Relaxed structures: amorphous Hf41Zr35Ti24 oxide

A learned potential made each cell by melting and quenching, and DFT then relaxed it at 0 K.

A cell of the glass, with its volume free (Hf14O68Ti8Zr12), relaxed in r2SCAN+rVV10:
102
Lattice="10.7062 0 0 0 10.7062 0 0 0 10.7062" pbc="T T T"
O 4.142 0.644 0.149
O 9.793 2.771 0.074
O 4.575 5.677 0.23
O 6.74 9.314 0.212
O 6.221 2.851 0.487
Hf 8.485 7.95 0.516
O 4.007 8.732 0.479
O 2.849 3.096 0.631
O 0.706 4.563 0.844
Ti 4.481 2.337 0.98
O 1.802 6.831 0.96
Hf 6.47 4.848 1.109
O 6.774 6.892 1.071
O 9.633 0.379 1.35
Hf 2.827 5.075 1.38
O 1.614 9.756 1.427
Zr 5.44 10.266 1.584
Ti 9.959 3.747 1.665
O 7.111 0.717 1.763
O 8.286 4.57 1.997
O 4.824 4.113 2.177
Hf 2.808 8.15 2.196
O 9.258 8.656 2.218
Ti 0.55 0.418 2.296
O 4.681 1.388 2.531
O 0.005 2.282 2.537
O 3.764 6.464 2.638
Ti 8.276 10.52 2.688
O 6.754 9.244 2.901
O 4.053 9.598 3.018
O 1.942 1.235 3.26
O 2.492 4.242 3.343
O 10.27 4.292 3.665
O 8.753 6.779 3.845
O 1.63 8.347 3.783
O 10.354 10.387 3.771
Hf 4.423 4.939 4.041
Zr 10.239 8.203 4.05
Hf 3.606 0.578 4.157
Zr 1.172 3.017 4.229
O 7.347 3.322 4.194
O 6.251 5.909 4.166
O 8.007 0.644 4.32
Hf 8.489 4.867 4.308
Zr 7.029 7.858 4.272
O 8.648 8.904 5.138
O 5.319 0.558 5.155
O 3.549 6.4 5.246
O 0.461 6.72 5.221
O 4.94 3.398 5.269
Hf 6.737 1.965 5.417
O 2.831 2.142 5.528
O 5.815 8.326 5.723
O 2.864 10.129 5.659
Hf 9.349 0.07 5.782
O 0.232 1.515 5.809
Zr 2.22 8.047 5.822
O 0.859 4.054 6.087
O 0.39 9.172 6.228
O 9.217 5.004 6.3
O 8.539 1.891 6.415
Ti 0.385 5.763 6.733
Zr 4.989 6.667 6.71
Zr 4.949 9.993 6.868
Ti 4.19 2.876 7.023
O 6.898 6.052 6.994
O 7.004 10.456 6.98
Zr 1.867 1.05 7.086
Hf 9.944 3.12 7.116
O 3.76 8.292 7.093
O 6.058 2.514 7.295
O 4.036 4.759 7.289
O 1.615 6.874 7.546
O 3.951 0.955 7.568
O 9.462 10.222 7.815
O 9.911 7.166 7.968
Ti 0.056 8.872 8.103
O 2.342 2.729 8.174
O 8.424 3.692 8.354
Zr 8.255 5.811 8.354
O 1.637 10.215 8.382
O 0.015 1.856 8.506
O 0.113 4.696 8.589
O 4.781 6.642 8.715
O 5.463 9.318 8.768
Hf 7.467 9.773 8.807
Zr 6.813 2.847 9.181
O 4.713 3.249 9.229
Ti 4.082 4.947 9.176
O 7.457 7.629 9.229
O 7.771 1.014 9.509
O 1.039 8.377 9.714
O 6.926 4.924 9.829
O 2.357 5.044 9.787
Zr 1.183 3.135 9.856
Hf 0.732 6.404 9.876
O 9.275 9.442 10.032
Hf 9.733 0.803 10.071
Hf 5.523 7.671 10.243
Zr 2.425 10.157 10.293
O 1.151 1.029 10.641
O 9.558 6.433 10.553

A cell of the glass, with its volume free (Hf14O68Ti8Zr12), relaxed in r2SCAN+rVV10:
102
Lattice="10.697 0 0 0 10.697 0 0 0 10.697" pbc="T T T"
O 9.901 0.999 0.053
Zr 1.199 5.01 0.084
O 2.287 8.865 0.11
Hf 4.467 5.425 0.293
O 7.833 8.342 0.255
O 8.578 3.409 0.493
O 6.381 6.372 0.479
Zr 0.895 10.352 0.733
O 0.421 6.696 0.792
Ti 9.897 2.28 1.386
O 0.467 3.655 1.425
Hf 7.116 4.542 1.448
Hf 9.53 7.792 1.443
O 4.214 7.122 1.593
O 7.062 10.473 1.552
Zr 6.037 8.342 1.67
O 9.592 9.915 1.742
Zr 2.145 7.55 1.818
Zr 5.319 1.066 1.911
O 8.557 6.034 1.919
O 0.803 1.239 2.104
O 5.071 4.653 2.054
O 2.477 5.258 2.099
O 6.528 2.643 2.172
O 3.52 1.786 2.485
O 1.791 9.606 2.461
Zr 2.139 3.175 2.723
O 8.872 1.808 2.773
O 7.972 8.319 2.835
O 4.964 9.688 2.835
O 0.113 7.62 3.099
O 5.94 6.959 3.42
Hf 8.361 10.46 3.37
O 7.315 4.676 3.532
Hf 4.145 5.722 3.464
Ti 7.718 6.519 3.586
O 3.015 7.435 3.72
O 6.255 0.889 3.826
Zr 1.251 0.245 3.943
O 0.998 2.415 4.241
Hf 7.351 2.716 4.17
O 10.201 10.057 4.255
O 3.051 4.028 4.36
Hf 5.532 9.983 4.82
O 7.391 9.444 5.004
O 8.357 1.159 5.077
O 8.735 6.745 5.061
Zr 10.584 7.941 5.085
O 5.688 2.944 5.345
O 2.695 0.976 5.387
O 4.427 6.184 5.451
O 1.449 6.557 5.529
Ti 3.023 7.593 5.552
O 1.603 9.165 5.552
O 8.416 3.953 5.72
Hf 2.043 2.987 5.924
O 4.053 9.152 5.91
O 0.384 4.004 6.504
O 9.472 9.016 6.548
O 6.022 0.267 6.598
Zr 8.202 10.654 6.711
O 10.185 1.304 6.772
Ti 5.796 2.202 6.93
Ti 9.485 3.059 6.931
Hf 8.421 5.94 6.973
O 10.337 6.69 7.033
Zr 2.597 10.431 7.013
O 2.909 4.412 7.162
Hf 4.689 5.513 7.34
O 6.531 6.485 7.348
Ti 1.35 5.791 7.406
O 3.088 6.924 7.425
O 7.596 2.018 7.473
O 1.882 1.798 7.759
O 4.337 1.301 8.001
O 5.54 3.716 7.971
O 0.972 10.027 8.094
O 8.465 4.405 8.188
Zr 10.202 8.451 8.383
O 6.949 9.34 8.47
O 3.685 9.445 8.504
Ti 0.08 1.076 8.598
O 9.218 10.496 8.626
O 8.597 7.12 8.747
O 1.257 7.459 8.706
O 9.806 2.578 8.836
O 0.779 4.9 8.9
Hf 5.389 10.478 9.116
O 4.762 6.53 9.168
Hf 6.695 7.496 9.336
Ti 2.936 7.862 9.314
Zr 7.549 3.028 9.383
Hf 3.151 2.103 9.485
O 6.997 1.02 9.856
O 1.593 1.084 10.115
O 6.093 3.999 10.414
O 10.248 8.987 10.41
O 3.066 3.83 10.481
O 2.705 6.399 10.508
O 5.377 8.909 10.455
O 4.427 0.977 10.606
Hf 8.374 10.295 10.588

A cell of the glass, with its volume free (Hf13O64Ti8Zr11), relaxed in r2SCAN+rVV10:
96
Lattice="10.5995 0 0 0 10.5995 0 0 0 10.5995" pbc="T T T"
Zr 1.916 8.347 0.106
O 7.967 10.374 0.096
Zr 9.988 0.588 0.323
O 8.916 2.324 0.539
O 1.208 6.499 0.518
O 4.947 0.855 0.712
O 6.964 4.519 1
O 5.48 8.875 0.951
O 0.307 4.137 1.175
Hf 8.043 6.481 1.174
Ti 6.502 10.475 1.205
Hf 2.149 3.37 1.7
O 2.824 1.369 1.8
O 2.074 9.415 1.795
O 9.519 7.533 1.875
O 4.285 3.533 1.951
O 6.716 1.614 2.117
O 10.403 0.284 2.204
Zr 8.231 3.064 2.226
Zr 0.243 6.031 2.24
Hf 5.323 5.161 2.43
O 4.115 6.81 2.428
O 8.962 5.097 2.615
O 2.162 5.062 2.736
O 7.213 9.454 2.691
Ti 1.504 0.272 2.805
O 6.754 6.704 2.795
Hf 4.773 1.667 2.898
Hf 5.25 8.448 3.068
O 4.684 10.327 3.143
O 1.228 2.36 3.332
O 6.737 4.151 3.606
O 0.94 7.088 3.827
O 8.785 2.167 3.888
Hf 2.815 6.318 4.202
Ti 8.056 8.859 4.209
Ti 8.005 5.579 4.362
O 3.766 2.78 4.53
O 4.63 5.359 4.503
O 1.784 10.399 4.51
O 6.049 1.768 4.609
O 8.918 7.228 4.674
O 3.919 8.05 4.714
O 6.423 8.32 4.914
O 8.586 10.279 5.044
Ti 7.759 1.419 5.172
Zr 1.755 2.968 5.175
O 9.474 4.86 5.18
O 1.547 4.913 5.284
Zr 5.585 3.68 5.443
Hf 0.126 6.639 5.704
O 6.82 5.577 5.791
Zr 2.512 9.346 6.024
O 2.158 7.11 6.149
O 7.627 3.015 6.182
Hf 5.308 7.043 6.193
O 3.952 0.062 6.305
O 0.176 8.563 6.258
O 10.55 2.449 6.365
O 6.964 0.551 6.853
Zr 9.207 3.915 7.031
O 2.362 2.755 7.191
O 5.033 2.925 7.181
O 4.213 5.534 7.216
O 4.067 8.207 7.446
O 9.741 6.004 7.451
O 1.467 10.539 7.481
Hf 5.06 0.941 7.586
O 6.365 7.312 7.854
Ti 2.835 6.801 7.996
Zr 10.596 9.233 8.135
Hf 0.899 1.776 8.159
O 8.606 8.712 8.323
O 1.918 5.232 8.372
Zr 3.588 3.864 8.506
O 7.708 4.598 8.477
Hf 7.734 0.032 8.612
O 9.71 0.604 8.585
Hf 8.13 6.67 8.607
O 1.427 7.873 8.609
O 10.333 3.433 8.753
O 5.79 10.043 8.88
O 3.743 1.656 9.048
O 6.905 1.9 9.143
Zr 5.204 8.215 9.516
O 5.206 4.132 9.673
Ti 6.86 3.581 9.787
O 3.596 7.029 9.774
Hf 0.562 4.889 9.891
O 3.356 9.639 9.922
O 1.233 1.264 10.195
O 9.306 5.923 10.202
O 6.942 7.174 10.249
O 2.368 3.741 10.277
O 0.182 9.321 10.258
Ti 3.285 0.727 10.545

A cell of the glass, with its volume free (Hf14O68Ti8Zr12), relaxed in r2SCAN+rVV10:
102
Lattice="10.7312 0 0 0 10.7312 0 0 0 10.7312" pbc="T T T"
O 9.002 0.353 0.022
O 8.043 3.587 0.147
O 5.67 5.615 0.19
O 0.355 8.663 0.243
Hf 2.072 9.899 0.159
Hf 3.963 4.226 0.349
Hf 9.675 4.625 0.94
Zr 6.991 7.158 0.862
O 5.384 8.454 0.921
O 10.524 2.7 1.006
O 3.571 0.186 1.214
O 6.944 1.436 1.402
O 0.139 6.407 1.437
O 2.41 8.171 1.521
Zr 5.522 10.499 1.474
O 1.218 0.313 1.83
Zr 9.962 0.856 1.753
O 3.48 5.541 1.84
O 3.191 3.105 1.904
O 8.314 7.741 2.13
Hf 4.141 7.426 2.379
Hf 0.419 8.217 2.361
O 9.866 9.732 2.568
O 5.987 6.442 2.749
O 9.281 4.67 2.828
Zr 2.79 1.285 2.905
O 7.089 10.169 2.87
O 4.928 1.067 3.092
O 6.708 3.673 3.072
O 4.547 9.254 3.242
O 8.921 1.46 3.43
Hf 6.901 1.742 3.381
Ti 2.906 4.442 3.382
Ti 8.303 8.984 3.458
O 1.223 4.957 3.611
Ti 6.28 5.114 4.012
O 9.953 7.559 4.009
O 3.364 6.751 4.11
O 1.449 8.694 4.183
O 2.657 2.795 4.283
Zr 10.165 5.565 4.338
O 4.547 4.516 4.385
O 0.6 1.481 4.489
O 7.183 8.215 4.732
Ti 4.695 10.307 4.708
O 3.117 0.429 4.825
O 8.018 5.391 5.042
O 6.265 0.664 5.139
O 9.304 9.924 5.105
Ti 9.768 0.979 5.209
Ti 2.543 7.776 5.313
O 0.985 6.625 5.727
O 5.772 6.126 5.85
O 6.448 3.515 5.867
O 4.072 8.926 5.873
Ti 7.323 7.076 6.047
Zr 10.534 8.524 5.978
Zr 1.827 2.05 6.137
O 8.475 2.065 6.051
O 10.259 4.431 6.119
O 2.647 4.079 6.36
Zr 4.635 4.495 6.518
O 9.26 7.06 6.521
Hf 8.306 4.039 6.629
O 1.625 8.931 6.791
O 0.008 0.802 6.86
Hf 6.533 1.58 6.903
O 3.066 6.457 7.197
Zr 1.154 5.204 7.251
O 2.754 0.925 7.493
O 4.783 2.604 7.452
O 7.287 8.217 7.508
O 5.249 0.069 7.593
Zr 3.24 9.627 7.712
O 1.01 3.238 7.875
O 7.881 5.542 7.968
O 9.867 9.064 8.022
O 7.776 0.389 8.289
O 7.292 3.017 8.324
O 5.126 5.301 8.409
O 4.833 8.311 8.538
O 0.178 6.546 8.649
Zr 8.923 7.335 8.648
Hf 9.931 0.252 8.682
Ti 3.908 6.734 8.751
Hf 6.436 9.527 8.775
Zr 4.209 1.581 9.125
O 9.608 2.215 9.113
O 2.465 8.154 9.421
O 3.449 10.475 9.548
Hf 6.858 4.654 9.568
O 0.881 0.551 9.81
Hf 0.735 2.727 9.811
O 2.838 2.804 9.982
O 2.925 5.664 9.981
O 7.627 8.421 10.013
O 5.916 0.342 10.15
Hf 7.616 1.731 10.179
O 5.449 3.033 10.201
O 0.514 4.686 10.312
Hf 1.192 6.778 10.418
O 8.403 6.011 10.464
